Relaxed structures from a DFT study of the reaction Si-H + HCl → Si-Cl + H2 of one molecule with one Si-H bond in hydrogenated amorphous silicon carbonitride (SiCN:H) with 39% H (modelled as Si36N22C28H54)

They can include metastable forms, forms that only their symmetry keeps from distorting, and reference structures, such as a clean host or a free molecule. Many lattices were held, and may come from another functional. Learned potentials proposed many of the starting structures, and made any amorphous part.

A cell of the film after the reaction, with the volatile product taken out (28 C, 1 Cl, 53 H, 22 N and 36 Si atoms), relaxed in r2SCAN+rVV10:
140
Lattice="11.2074 -0.1609 0 -0.1613 11.5685 -0.4409 -0.002 -0.445 11.0987" pbc="T T T"
C 5.562 8.307 -0.188
Si 3.76 2.102 0.049
C 1.062 8.001 -0.012
N 8.151 6.779 0.248
N 3.362 3.788 0.287
H 0.159 8.555 0.286
N 6.557 10.917 0.315
C 5.657 2.349 0.405
Si 4.676 6.81 0.459
Si 7.479 5.218 0.589
N 5.73 5.414 0.739
H 6.285 0.256 0.803
H 10.085 10.58 0.76
H 1.632 7.743 0.874
N 9.078 10.514 0.878
Si 2.9 11.001 0.928
H 8.587 7.255 1.033
Si 4.904 3.951 1.134
Si 5.82 9.602 1.077
H 5.934 1.776 1.3
N 3.24 1.163 1.406
H 0.671 11.239 1.495
N 4.317 10.187 1.745
H 0.464 2.09 1.913
H 3.123 8.041 1.917
C 3.749 7.156 2.014
C 1.454 10.711 2.048
N 7.08 9.056 2.11
H 1.163 9.657 2.134
C 8.112 4.59 2.23
H 3.111 6.29 2.225
H 9.207 4.553 2.272
H 7.746 3.568 2.41
Si 8.59 9.823 2.43
H 0.706 4.63 2.527
H 6.923 8.203 2.642
H 9.521 8.701 2.745
H 10.464 10.819 2.692
C 4.321 3.584 2.845
H 4.403 7.321 2.867
Si 3.536 1.887 3.011
H 3.604 4.371 3.108
H 7.754 5.212 3.059
H 5.796 1.186 3.395
Si 0.531 2.436 3.358
N 0.596 4.152 3.416
Si 4.504 10.677 3.415
H 5.114 3.614 3.594
H 1.39 7.058 3.677
Si 1.642 11.353 3.8
C 4.84 0.915 3.862
H 9.465 2.022 3.904
H 5.824 7.398 3.939
N 8.51 10.796 3.984
N 10.349 1.608 4.204
C 2.046 1.691 4.166
H 3.924 6.059 4.246
N 3.016 10.471 4.327
Si 10.266 -0.118 4.403
N 5.849 10.033 4.376
H 7.213 1.867 4.747
H 9.476 5.642 4.678
C 1.375 6.748 4.733
Si 0.583 5.044 4.896
N 0.275 11.094 4.901
H 5.152 4.676 5.016
Si 5.768 8.411 5.029
Si 7.158 11.035 5.088
Si 3.168 6.75 5.286
H 0.771 7.489 5.268
H 9.55 4.016 5.367
C 10.002 5.014 5.409
H 8.217 8.155 5.381
C 6.9 1.322 5.648
Si 5.042 1.24 5.677
C 4.057 8.332 5.847
Si 2.248 2.486 5.908
N 1.549 4.102 6.01
C 7.352 7.906 6.013
Si 3.442 10.132 5.961
H 7.327 4.529 6.086
H 7.297 6.813 6.107
Si 4.902 4.346 6.434
H 9.826 5.429 6.403
C 4.06 2.61 6.504
H 9.559 1.869 6.609
N 4.719 -0.127 6.785
C 6.744 4.123 6.925
C 3.657 5.774 6.917
H 0.216 2.112 6.967
C 7.333 10.615 6.976
Si 0.783 -0.176 7.055
C 1.175 1.625 7.199
Si 7.274 2.317 7.177
C 2.104 10.379 7.235
Si 2.088 4.923 7.434
H 1.665 9.388 7.393
Si 4.192 7.476 7.483
H 10.174 9.677 7.489
C 9.025 1.837 7.566
Si 7.213 8.823 7.633
C 10.37 10.739 7.7
H 7.022 4.719 7.802
Cl 0.652 6.374 7.885
Si 5.899 -0.204 8.073
N 5.689 8.088 8.1
Si 8.877 0.086 8.279
Si 4.493 2.24 8.332
H 9.574 2.445 8.296
C 6.195 1.567 8.515
H 10.809 10.739 8.714
N 2.087 3.899 8.829
Si 3.012 10.99 8.843
Si 1.629 2.203 8.893
N 3.288 8.108 8.871
H 0.713 8.891 8.914
N 4.695 3.832 8.992
C 4.826 10.559 9.045
H 6.979 6.205 9.221
H 9.154 8.55 9.283
C 3.188 1.283 9.414
H 8.013 4.029 9.399
H 5.614 4.068 9.353
Si 4.84 8.751 9.443
C 8.079 8.78 9.388
H 3.288 6.591 9.726
Si 1.866 8.616 9.785
H 0.511 2.01 9.862
Si 3.346 4.289 9.961
C 8.414 0.413 10.117
Si 7.032 1.833 10.183
Si 7.249 7.285 10.207
H 5.208 -0.387 10.354
C 7.956 3.503 10.361
N 3.472 5.878 10.437
N 2.449 10.167 10.37
H 9.323 0.878 10.541
H 9.011 3.274 10.59
H 0.73 6.624 10.621
Si 8.042 10.345 10.589

A cell of the film with the gas or its products, at a minimum along the reaction's path (28 C, 1 Cl, 55 H, 22 N and 36 Si atoms), relaxed in r2SCAN+rVV10:
142
Lattice="11.5693 0.2679 -0.4327 0.2692 11.4984 0.0281 -0.4302 0.0328 11.6362" pbc="T T T"
C 7.837 11.119 0.09
Si 8.78 1.035 0.29
H 8.23 3.451 0.254
C 5.32 6.93 0.281
N 4.92 3.022 0.366
H 0.363 3.497 0.539
H 0.436 5.394 0.561
H 11.373 8.499 0.698
H 3.524 9.78 0.678
C 0.148 2.453 0.753
Si 3.374 3.712 0.92
C 7.977 2.646 0.963
H 6.115 6.86 1.03
H 10.982 2.749 1.122
Si 3.63 6.823 1.052
C 0.688 8.88 1.104
H 4.748 10.855 1.055
C 5.013 0.292 1.214
Si 1.728 1.544 1.166
Si 0.31 10.711 1.172
C 10.132 0.338 1.53
Si 6.234 3.12 1.529
Si 6.943 11.069 1.791
N 1.749 11.454 1.821
H 10.675 1.231 1.87
H 8.544 2.903 1.876
H 6.374 4.553 1.907
C 3.318 5.23 1.94
C 2.866 2.44 2.248
H 4.016 8.953 2.286
H 11.519 6.889 2.386
H 4.233 5.076 2.539
C 3.424 8.048 2.47
Si 4.275 1.281 2.582
Si 1.606 8.464 2.687
N 6.254 9.814 2.829
N 7.752 0.407 2.94
N 5.682 2.249 2.952
Cl 8.346 6.767 2.983
H 6.905 9.08 3.119
Si 9.645 11.296 3.203
H 7.076 6.641 3.276
H 9.593 9.81 3.271
Si 2.069 5.494 3.404
C 0.862 6.907 3.353
Si 2.079 11.346 3.5
H 5.57 6.755 3.631
N 1.423 9.789 3.801
C 3.615 0.1 3.888
Si 2.047 2.67 3.886
N 1.1 4.122 3.89
Si 6.837 1.467 3.976
Si 4.231 7.343 4.023
N 1.001 1.274 4.116
H 7.36 3.643 4.184
Si 5.314 10.398 4.221
H 0.579 7.034 4.408
N 7.686 2.791 4.643
N 3.294 5.932 4.626
H 10.732 5.736 4.679
H 1.101 9.515 4.716
N 10.504 11.737 4.77
Si 11.336 1.593 4.879
N 10.46 3.095 4.895
H 5.405 4.434 4.942
C 5.876 0.401 5.147
C 4.731 8.807 5.149
Si -0.061 4.227 5.229
H 9.49 8.657 5.231
Si 4.125 1.076 5.447
C 3.189 2.785 5.421
Si 4.024 4.545 5.48
H 8.585 5.615 5.593
Si 8.921 3.141 5.779
H 5.514 8.457 5.841
H 3.87 9.097 5.77
H 8.303 9.786 5.9
H 6.476 0.244 6.051
C 9.291 9.338 6.065
H 1.497 10.131 6.209
Si 10.619 10.64 6.209
H 0.75 8.516 6.31
C 8.657 4.878 6.4
N 0.9 4.215 6.673
C 0.754 9.525 6.747
N 0.701 1.452 6.78
H 1.448 5.066 6.816
N 3.782 0.297 6.938
Si 1.867 2.784 6.856
H 7.72 4.908 6.971
H 9.245 8.739 6.981
H 4.501 10.881 7.004
H 9.467 5.188 7.071
N 8.481 2.093 7.15
N 4.035 4.948 7.159
H 7.519 2.434 7.292
H 4.177 5.918 7.424
H 7.165 10.993 7.942
C 10.595 11.51 7.9
H 5.461 2.902 7.95
Si 0.294 0.847 8.334
H 2.849 8.652 8.294
Si 8.771 0.932 8.402
Si 4.284 3.733 8.365
Si 1.63 9.513 8.394
Si 3.259 0.787 8.485
C 2.779 2.624 8.467
H 11.237 5.016 8.741
H 0.706 6.108 8.706
N 7.716 11.341 8.722
C 2.015 11.273 8.878
H 10.814 6.686 9.205
H 9.233 8.63 9.166
H 5.54 1.117 9.309
Si 10.869 10.363 9.425
N 0.151 2.176 9.511
C 0.07 5.712 9.504
H 4.62 4.404 9.636
N 0.582 8.895 9.663
C 4.633 0.709 9.76
H 6.621 9.29 9.855
Si 1.747 2.703 10.037
C 9.368 9.376 9.965
H 5.129 11.148 9.989
H 8.483 2.676 10.064
Si 7.74 10.245 10.108
C 8.958 1.687 10.157
Si 10.76 1.844 10.424
H 3.538 9.47 10.624
Si 1.87 11.275 10.708
H 9.63 8.807 10.863
N 1.965 4.083 11.099
Si 1.01 5.54 11.089
C 0.008 11.3 11.074
H 6.313 0.204 11.22
C 2.274 1.387 11.242
H 5.029 6.15 11.195
Si 1.328 8.53 11.225
C 2.719 9.736 11.302
Si 4.11 1.405 11.42
N 1.962 6.94 11.432
H 5.017 7.913 11.387

A cell of the film with the gas or its products, at a minimum along the reaction's path (28 C, 1 Cl, 55 H, 22 N and 36 Si atoms), relaxed in r2SCAN+rVV10:
142
Lattice="11.5693 0.2679 -0.4327 0.2692 11.4984 0.0281 -0.4302 0.0328 11.6362" pbc="T T T"
C 7.833 11.123 0.101
Si 8.778 1.038 0.301
H 8.231 3.456 0.268
C 5.319 6.948 0.305
N 4.919 3.038 0.38
H 0.414 5.407 0.541
H 0.358 3.509 0.554
H 11.37 8.508 0.711
H 3.521 9.788 0.694
C 0.145 2.465 0.767
Si 3.368 3.726 0.936
C 7.975 2.652 0.978
H 10.979 2.759 1.138
Si 3.625 6.835 1.068
H 6.093 7.039 1.074
C 0.685 8.889 1.117
H 4.746 10.869 1.067
C 5.013 0.305 1.229
Si 1.723 1.554 1.18
Si 0.307 10.719 1.184
C 10.128 0.344 1.543
Si 6.231 3.107 1.54
Si 6.94 11.066 1.803
N 1.744 11.465 1.833
H 10.67 1.238 1.882
H 8.542 2.902 1.893
H 6.378 4.558 1.918
C 3.317 5.242 1.955
H 7.611 5.61 2.235
C 2.862 2.45 2.261
H 4.014 8.96 2.299
H 11.523 6.892 2.394
Cl 8.588 6.421 2.521
C 3.419 8.057 2.484
Si 4.266 1.288 2.597
H 4.231 5.091 2.555
Si 1.605 8.473 2.7
N 6.24 9.816 2.836
N 7.747 0.41 2.949
N 5.677 2.26 2.966
H 6.818 9.009 3.079
Si 9.642 11.301 3.215
H 9.587 9.813 3.281
Si 2.069 5.506 3.423
C 0.862 6.916 3.365
Si 2.073 11.355 3.513
H 5.579 6.77 3.646
N 1.413 9.8 3.812
C 3.609 0.108 3.9
Si 2.042 2.681 3.9
N 1.095 4.131 3.902
Si 6.833 1.467 3.985
Si 4.25 7.341 4.03
N 0.996 1.284 4.13
Si 5.304 10.398 4.233
H 7.236 3.646 4.311
H 0.575 7.044 4.419
N 7.681 2.792 4.646
N 3.29 5.936 4.644
H 10.731 5.747 4.696
H 1.116 9.519 4.733
N 10.496 11.746 4.783
Si 11.331 1.602 4.893
N 10.455 3.105 4.907
H 5.4 4.437 4.962
C 5.869 0.401 5.153
Si -0.064 4.237 5.241
H 9.496 8.66 5.247
C 4.71 8.819 5.161
C 3.186 2.792 5.434
Si 4.121 1.082 5.459
Si 4.017 4.554 5.494
H 8.53 5.609 5.519
Si 8.915 3.156 5.782
H 3.836 9.114 5.761
H 5.48 8.476 5.871
H 8.301 9.782 5.916
H 6.474 0.242 6.053
C 9.292 9.341 6.08
H 1.493 10.149 6.224
Si 10.616 10.648 6.223
H 0.752 8.53 6.319
C 8.611 4.904 6.354
N 0.897 4.22 6.685
N 0.697 1.46 6.792
H 1.441 5.072 6.831
C 0.753 9.537 6.76
Si 1.865 2.791 6.868
H 7.664 4.931 6.908
N 3.778 0.305 6.95
H 9.4 5.261 7.026
H 9.251 8.742 6.996
H 4.48 10.88 7.011
N 8.491 2.126 7.173
N 4.032 4.957 7.173
H 7.533 2.474 7.323
H 4.145 5.931 7.438
C 10.591 11.521 7.912
H 5.459 2.916 7.966
H 7.148 11.025 7.955
Si 0.292 0.858 8.348
H 2.848 8.664 8.309
Si 8.772 0.948 8.414
Si 4.28 3.744 8.379
Si 1.628 9.524 8.408
Si 3.257 0.797 8.498
C 2.777 2.633 8.481
H 11.28 5.033 8.701
H 0.743 6.144 8.707
N 7.715 11.357 8.731
C 2.013 11.283 8.893
H 10.83 6.691 9.18
H 9.235 8.638 9.18
H 5.538 1.13 9.323
Si 10.867 10.374 9.438
N 0.149 2.186 9.526
C 0.097 5.728 9.486
H 4.613 4.416 9.651
N 0.58 8.907 9.677
C 4.631 0.72 9.774
H 6.617 9.303 9.857
C 9.365 9.387 9.976
H 5.128 11.16 10.003
Si 1.745 2.713 10.05
H 8.48 2.685 10.08
Si 7.736 10.256 10.113
C 8.956 1.696 10.173
Si 10.758 1.855 10.439
H 3.536 9.481 10.639
Si 1.868 11.285 10.723
H 9.621 8.822 10.878
N 1.963 4.093 11.113
Si 1.008 5.551 11.087
C 0.006 11.311 11.087
H 6.308 0.209 11.235
Si 1.326 8.539 11.239
C 2.272 1.398 11.257
H 5.103 6.096 11.331
H 4.966 7.861 11.293
C 2.717 9.747 11.317
Si 4.108 1.416 11.433
N 1.959 6.949 11.444

A cell of the film with the gas or its products, at a minimum along the reaction's path (28 C, 1 Cl, 55 H, 22 N and 36 Si atoms), relaxed in r2SCAN+rVV10:
142
Lattice="11.5693 0.2679 -0.4327 0.2692 11.4984 0.0281 -0.4302 0.0328 11.6362" pbc="T T T"
C 7.813 11.092 0.113
Si 8.76 1.003 0.31
H 8.225 3.419 0.271
C 5.307 6.905 0.258
N 4.898 3.007 0.377
H 0.333 3.478 0.562
H 0.408 5.385 0.571
H 11.391 8.466 0.739
H 3.517 9.764 0.702
C 0.123 2.433 0.777
Si 3.355 3.695 0.938
C 7.961 2.614 0.976
H 6.109 6.746 0.983
H 10.958 2.724 1.148
Si 3.636 6.798 1.069
C 0.697 8.859 1.138
H 4.728 10.852 1.087
C 4.994 0.29 1.235
Si 1.707 1.53 1.19
Si 0.297 10.687 1.201
H 8.598 7.587 1.259
Si 6.221 3.107 1.534
C 10.111 0.306 1.554
H 8.94 8.063 1.722
Si 6.92 11.06 1.817
N 1.731 11.44 1.846
H 10.652 1.201 1.892
H 8.519 2.868 1.897
H 6.382 4.538 1.879
C 3.318 5.209 1.957
C 2.843 2.43 2.269
H 4.057 8.918 2.313
H 11.538 6.887 2.438
H 4.238 5.051 2.547
C 3.459 8.017 2.501
Si 4.258 1.281 2.602
Si 1.632 8.449 2.715
N 6.215 9.827 2.859
N 7.731 0.403 2.962
N 5.663 2.253 2.969
H 6.743 8.98 3.073
Si 9.618 11.281 3.23
H 9.553 9.794 3.306
Si 2.084 5.476 3.426
C 0.89 6.898 3.392
Si 2.069 11.339 3.524
Cl 6.207 6.667 3.751
N 1.441 9.772 3.829
C 3.598 0.108 3.91
Si 2.027 2.657 3.911
N 1.093 4.116 3.914
Si 6.815 1.467 3.994
N 0.979 1.262 4.139
Si 4.229 7.345 4.09
Si 5.287 10.403 4.25
H 7.286 3.645 4.26
H 0.622 7.026 4.451
N 3.331 5.907 4.641
N 7.667 2.787 4.66
H 10.706 5.719 4.673
H 1.138 9.489 4.749
N 10.482 11.719 4.793
Si 11.314 1.577 4.901
N 10.442 3.082 4.909
H 5.397 4.325 5.072
C 5.854 0.404 5.171
Si -0.079 4.214 5.244
C 4.636 8.841 5.193
H 9.475 8.626 5.265
Si 4.102 1.073 5.474
C 3.154 2.771 5.454
Si 4.01 4.513 5.535
H 8.55 5.598 5.593
H 3.725 9.169 5.716
Si 8.903 3.13 5.797
H 8.282 9.758 5.915
H 5.352 8.515 5.962
H 6.459 0.248 6.072
C 9.27 9.315 6.091
H 1.47 10.129 6.239
Si 10.598 10.62 6.233
H 0.736 8.504 6.324
C 8.631 4.869 6.406
N 0.867 4.201 6.696
N 0.671 1.434 6.805
H 1.42 5.046 6.848
C 0.734 9.509 6.771
Si 1.834 2.768 6.882
N 3.752 0.284 6.957
H 7.689 4.9 6.969
H 9.22 8.725 7.012
H 4.468 10.866 7.021
H 9.434 5.196 7.077
N 8.469 2.077 7.17
N 3.963 4.945 7.208
H 7.502 2.409 7.302
H 4.111 5.916 7.465
C 10.575 11.487 7.925
H 5.425 2.913 7.97
H 7.149 10.963 7.962
H 2.832 8.636 8.315
Si 0.271 0.827 8.359
Si 8.752 0.909 8.422
Si 4.242 3.726 8.403
Si 1.612 9.494 8.419
Si 3.234 0.772 8.507
C 2.747 2.606 8.493
H 0.723 6.083 8.723
N 7.699 11.314 8.742
H 11.229 5.011 8.756
C 1.994 11.255 8.903
H 10.826 6.691 9.201
H 9.225 8.597 9.21
H 5.517 1.108 9.326
N 0.124 2.155 9.537
C 0.072 5.703 9.516
Si 10.853 10.341 9.451
H 4.58 4.387 9.678
N 0.569 8.876 9.692
C 4.611 0.695 9.778
H 6.609 9.26 9.874
C 9.355 9.355 9.998
H 5.111 11.135 10.004
H 8.458 2.643 10.089
Si 1.719 2.684 10.062
Si 7.723 10.22 10.13
C 8.937 1.656 10.179
Si 10.737 1.82 10.45
H 3.531 9.46 10.647
Si 1.853 11.257 10.734
H 9.619 8.801 10.905
N 1.939 4.065 11.123
Si 0.995 5.527 11.11
H 4.961 6.179 11.108
C -0.009 11.276 11.102
Si 1.324 8.512 11.25
C 2.252 1.371 11.265
C 2.711 9.721 11.326
H 6.56 11.678 11.271
Si 4.089 1.392 11.437
H 5.025 7.92 11.433
N 1.951 6.922 11.463

A cell of the film after the reaction, with the volatile product taken out (28 C, 1 Cl, 53 H, 22 N and 36 Si atoms), relaxed in r2SCAN+rVV10:
140
Lattice="11.5693 0.2679 -0.4327 0.2692 11.4984 0.0281 -0.4302 0.0328 11.6362" pbc="T T T"
C 7.814 11.09 0.113
Si 8.761 1.003 0.309
H 8.224 3.417 0.268
C 5.306 6.907 0.254
N 4.898 3.006 0.377
H 0.333 3.477 0.562
H 0.413 5.383 0.582
H 11.392 8.467 0.741
H 3.517 9.764 0.702
C 0.123 2.433 0.777
Si 3.356 3.695 0.937
C 7.961 2.613 0.974
H 6.113 6.753 0.975
H 10.959 2.724 1.147
Si 3.637 6.798 1.068
C 0.698 8.86 1.139
H 4.728 10.851 1.087
C 4.994 0.29 1.235
Si 1.707 1.53 1.19
Si 0.298 10.688 1.201
Si 6.221 3.107 1.532
C 10.112 0.306 1.554
Si 6.92 11.06 1.817
N 1.732 11.44 1.846
H 10.652 1.202 1.891
H 8.519 2.867 1.894
H 6.382 4.539 1.877
C 3.32 5.209 1.957
C 2.843 2.43 2.269
H 4.058 8.918 2.314
H 11.539 6.888 2.441
H 4.239 5.05 2.548
C 3.461 8.017 2.502
Si 4.258 1.282 2.602
Si 1.634 8.45 2.716
N 6.215 9.828 2.86
N 7.731 0.404 2.961
N 5.664 2.254 2.967
H 6.745 8.985 3.081
Si 9.618 11.279 3.228
H 9.55 9.792 3.299
Si 2.085 5.476 3.425
C 0.892 6.899 3.394
Si 2.069 11.34 3.524
Cl 6.208 6.667 3.754
N 1.443 9.772 3.829
C 3.598 0.11 3.91
Si 2.028 2.657 3.911
N 1.094 4.117 3.914
Si 6.815 1.468 3.993
N 0.979 1.262 4.138
Si 4.23 7.346 4.09
H 7.285 3.647 4.26
Si 5.287 10.405 4.251
H 0.626 7.027 4.453
N 3.332 5.907 4.641
N 7.667 2.789 4.659
H 10.707 5.718 4.673
H 1.14 9.491 4.749
N 10.482 11.717 4.792
Si 11.313 1.576 4.9
N 10.442 3.081 4.909
H 5.398 4.324 5.073
C 5.854 0.405 5.171
Si -0.078 4.213 5.244
C 4.636 8.842 5.194
H 9.477 8.626 5.264
Si 4.102 1.074 5.474
C 3.154 2.771 5.454
Si 4.01 4.513 5.536
H 8.55 5.598 5.594
H 3.725 9.17 5.716
Si 8.903 3.13 5.796
H 8.283 9.756 5.915
H 5.353 8.516 5.963
H 6.46 0.25 6.072
C 9.271 9.314 6.091
H 1.471 10.131 6.239
Si 10.598 10.619 6.232
H 0.738 8.506 6.321
C 8.631 4.869 6.407
N 0.867 4.201 6.697
N 0.671 1.434 6.805
H 1.419 5.046 6.849
C 0.735 9.509 6.771
Si 1.834 2.768 6.882
N 3.753 0.283 6.956
H 7.69 4.899 6.971
H 9.221 8.724 7.012
H 4.468 10.865 7.02
H 9.435 5.196 7.077
N 8.469 2.076 7.168
N 3.963 4.946 7.208
H 7.502 2.408 7.3
H 4.112 5.917 7.464
C 10.575 11.486 7.924
H 5.426 2.914 7.97
H 7.149 10.965 7.961
H 2.832 8.634 8.315
Si 0.271 0.826 8.359
Si 8.753 0.909 8.421
Si 4.242 3.727 8.403
Si 1.612 9.493 8.419
Si 3.235 0.771 8.506
C 2.748 2.605 8.493
H 0.712 6.082 8.729
N 7.699 11.316 8.741
H 11.221 5.009 8.765
C 1.994 11.253 8.902
H 10.817 6.688 9.212
H 9.224 8.596 9.21
H 5.517 1.108 9.326
N 0.124 2.154 9.536
C 0.064 5.702 9.524
Si 10.853 10.341 9.451
H 4.579 4.387 9.678
N 0.569 8.875 9.691
C 4.611 0.695 9.777
H 6.606 9.264 9.869
C 9.353 9.355 9.998
H 5.111 11.135 10.003
H 8.459 2.644 10.088
Si 1.719 2.684 10.062
Si 7.721 10.222 10.128
C 8.938 1.657 10.178
Si 10.737 1.819 10.45
H 3.531 9.46 10.646
Si 1.853 11.257 10.733
H 9.617 8.801 10.906
N 1.939 4.065 11.123
Si 0.993 5.526 11.114
H 4.96 6.179 11.105
C -0.009 11.276 11.101
C 2.252 1.37 11.265
Si 1.324 8.512 11.25
C 2.711 9.721 11.325
H 6.56 11.676 11.272
Si 4.089 1.391 11.437
H 5.018 7.922 11.427
N 1.951 6.921 11.464

A cell of the film after the reaction, with the volatile product taken out (28 C, 1 Cl, 53 H, 22 N and 36 Si atoms), relaxed in r2SCAN+rVV10:
140
Lattice="11.5693 0.2679 -0.4327 0.2692 11.4984 0.0281 -0.4302 0.0328 11.6362" pbc="T T T"
C 7.814 11.094 0.115
Si 8.761 1.006 0.31
H 8.223 3.42 0.267
C 5.305 6.906 0.254
N 4.898 3.009 0.378
H 0.394 5.389 0.541
H 0.336 3.481 0.562
H 11.393 8.47 0.743
H 3.518 9.767 0.705
C 0.125 2.436 0.778
Si 3.356 3.697 0.939
C 7.961 2.617 0.975
H 6.117 6.79 0.977
H 10.96 2.728 1.148
Si 3.638 6.799 1.072
C 0.698 8.863 1.141
H 4.729 10.854 1.089
C 4.995 0.292 1.236
Si 1.708 1.532 1.191
Si 0.298 10.691 1.203
Si 6.221 3.11 1.534
C 10.113 0.31 1.555
Si 6.92 11.063 1.819
N 1.732 11.443 1.848
H 10.652 1.206 1.893
H 8.52 2.873 1.894
H 6.382 4.542 1.877
C 3.32 5.211 1.959
C 2.844 2.432 2.271
H 4.059 8.92 2.316
H 11.539 6.891 2.441
C 3.462 8.019 2.504
Si 4.259 1.284 2.603
H 4.238 5.05 2.55
Si 1.634 8.452 2.718
N 6.216 9.83 2.862
N 7.731 0.406 2.963
N 5.664 2.257 2.969
H 6.751 8.991 3.086
Si 9.618 11.281 3.229
H 9.551 9.794 3.3
Si 2.085 5.478 3.427
C 0.892 6.901 3.395
Si 2.07 11.342 3.525
Cl 6.209 6.669 3.756
N 1.444 9.775 3.832
C 3.599 0.112 3.911
Si 2.028 2.659 3.912
N 1.094 4.118 3.914
Si 6.816 1.471 3.994
N 0.98 1.264 4.14
Si 4.231 7.348 4.092
H 7.281 3.65 4.266
Si 5.287 10.407 4.252
H 0.625 7.029 4.454
N 3.332 5.909 4.643
N 7.667 2.792 4.661
H 10.707 5.719 4.675
H 1.144 9.493 4.752
N 10.483 11.718 4.794
Si 11.314 1.576 4.901
N 10.441 3.081 4.909
H 5.397 4.327 5.075
C 5.855 0.408 5.173
Si -0.079 4.214 5.244
C 4.637 8.845 5.196
H 9.475 8.629 5.266
Si 4.102 1.076 5.475
C 3.154 2.773 5.455
Si 4.01 4.516 5.538
H 8.553 5.6 5.6
H 3.726 9.172 5.718
Si 8.903 3.131 5.798
H 8.282 9.759 5.919
H 5.353 8.519 5.965
H 6.461 0.253 6.073
C 9.271 9.316 6.093
H 1.471 10.131 6.242
Si 10.598 10.62 6.234
H 0.738 8.506 6.324
C 8.633 4.869 6.411
N 0.865 4.199 6.697
N 0.671 1.434 6.806
C 0.735 9.51 6.773
Si 1.834 2.768 6.883
H 1.409 5.047 6.859
N 3.752 0.285 6.958
H 7.692 4.899 6.975
H 9.221 8.725 7.014
H 4.467 10.867 7.021
H 9.437 5.194 7.083
N 8.468 2.075 7.168
N 3.962 4.948 7.21
H 7.5 2.403 7.296
H 4.112 5.918 7.468
C 10.575 11.487 7.926
H 5.424 2.913 7.964
H 7.147 10.969 7.964
H 2.832 8.636 8.319
Si 0.271 0.827 8.36
Si 8.754 0.911 8.423
Si 4.243 3.727 8.402
Si 1.612 9.495 8.422
Si 3.235 0.773 8.508
C 2.748 2.607 8.494
H 11.307 5.023 8.684
H 0.774 6.143 8.724
N 7.7 11.318 8.743
C 1.995 11.255 8.904
H 10.839 6.675 9.166
H 9.227 8.595 9.217
H 5.517 1.112 9.328
N 0.125 2.157 9.537
C 0.111 5.717 9.485
Si 10.853 10.343 9.454
H 4.585 4.383 9.678
N 0.569 8.878 9.695
C 4.612 0.697 9.779
H 6.607 9.266 9.872
C 9.354 9.357 10.002
H 5.113 11.138 10.004
H 8.459 2.647 10.088
Si 1.72 2.686 10.063
Si 7.722 10.224 10.13
C 8.939 1.66 10.179
Si 10.738 1.823 10.451
H 3.531 9.464 10.649
Si 1.853 11.259 10.735
H 9.617 8.807 10.912
N 1.942 4.067 11.122
Si 1 5.531 11.098
H 4.97 6.152 11.132
C -0.008 11.279 11.104
C 2.252 1.372 11.267
Si 1.325 8.515 11.254
C 2.712 9.724 11.328
H 6.56 11.679 11.274
Si 4.09 1.393 11.439
H 4.999 7.905 11.391
N 1.952 6.924 11.468
